Relaxed structures: In0.5Al0.125Ga0.375As/In0.3125Al0.6875As0.875Sb0.125 on InP(001)

Each layer is strained to the substrate's lattice, and an alloy is one quasirandom cell.

A superlattice of the two layers (Al18As45Ga7In23Sb3), relaxed in r2SCAN:
96
Lattice="8.3226 0 0 0 8.3226 0 0 0 35.002" pbc="T T T"
In 4.203 0.006 0.722
Al 4.199 4.148 0.714
In 8.266 0.111 0.815
In 8.275 4.067 0.797
As 2.205 4.114 2.131
As 2.098 0.048 2.259
As 6.106 4.224 2.263
As 6.208 8.251 2.396
In 2.111 6.201 3.708
Ga 6.201 6.195 3.74
In 2.149 2.126 3.808
In 6.177 2.118 3.819
As 8.221 6.135 5.133
As 0.004 2.191 5.28
As 4.257 6.241 5.251
As 4.159 2.082 5.451
Ga 8.284 4.207 6.646
Ga 4.189 4.214 6.678
Al 4.192 8.275 6.682
In 8.287 8.284 6.652
As 2.071 4.27 7.958
As 6.243 4.173 8.062
As 2.179 8.212 8.056
As 6.139 -0.001 8.161
Ga 2.11 6.208 9.444
In 2.112 2.111 9.46
Ga 6.21 2.116 9.468
Ga 6.217 6.216 9.457
As 0.004 6.236 10.735
As 4.162 6.131 10.837
As 8.216 2.078 10.859
As 4.27 2.185 10.964
In 4.194 8.274 12.35
Al 4.194 4.205 12.352
In 8.287 4.206 12.362
In 8.284 8.269 12.358
As 2.192 4.186 13.744
As 6.128 4.291 13.854
As 2.081 8.304 13.861
As 6.236 8.193 13.964
In 2.123 2.119 15.327
In 6.212 2.11 15.306
In 2.127 6.207 15.403
Ga 6.201 6.208 15.392
As 8.318 2.183 16.815
As 8.212 6.133 16.797
As 4.179 2.075 16.922
As 4.281 6.243 16.939
Al 8.275 4.151 18.234
Al 4.209 0.026 18.275
In 8.284 -0.001 18.255
Al 4.218 4.132 18.252
As 2.079 4.151 19.465
As 2.188 0.01 19.635
As 6.254 4.039 19.663
As 6.142 0.125 19.78
In 2.08 2.147 21.145
In 2.156 6.176 21.076
In 6.174 6.211 21.135
Al 6.242 2.119 21.225
As 4.233 2.211 22.639
As 8.259 2.117 22.697
As 4.139 6.108 22.73
Sb 0.031 6.237 22.791
In 4.089 0.018 24.076
Al 0.103 0.139 24.152
Al 4.163 4.136 24.155
Al 8.319 4.054 24.233
As 2.104 4.133 25.555
As 6.215 4.141 25.56
As 2.01 0.026 25.673
Sb 6.322 0.009 25.676
Al 2.09 2.117 26.981
Al 6.238 6.101 27.045
Al 2.073 6.202 26.965
Al 6.225 2.212 27.06
As 0.017 2.208 28.324
As 4.138 2.103 28.356
As 0.007 6.112 28.354
As 4.147 6.221 28.384
Al 4.173 0.034 29.706
Al 4.146 4.13 29.744
In 8.3 0.015 29.773
Al 0.008 4.141 29.807
As 2.213 0.035 31.145
As 6.212 4.043 31.111
As 2.103 4.122 31.09
As 6.098 0.119 31.215
In 2.223 6.22 32.608
In 6.124 6.211 32.585
In 2.12 2.101 32.749
Al 6.191 2.115 32.67
As 8.188 2.081 34.104
As 4.292 2.183 34.237
Sb 0.006 6.26 34.179
As 4.181 6.134 34.303
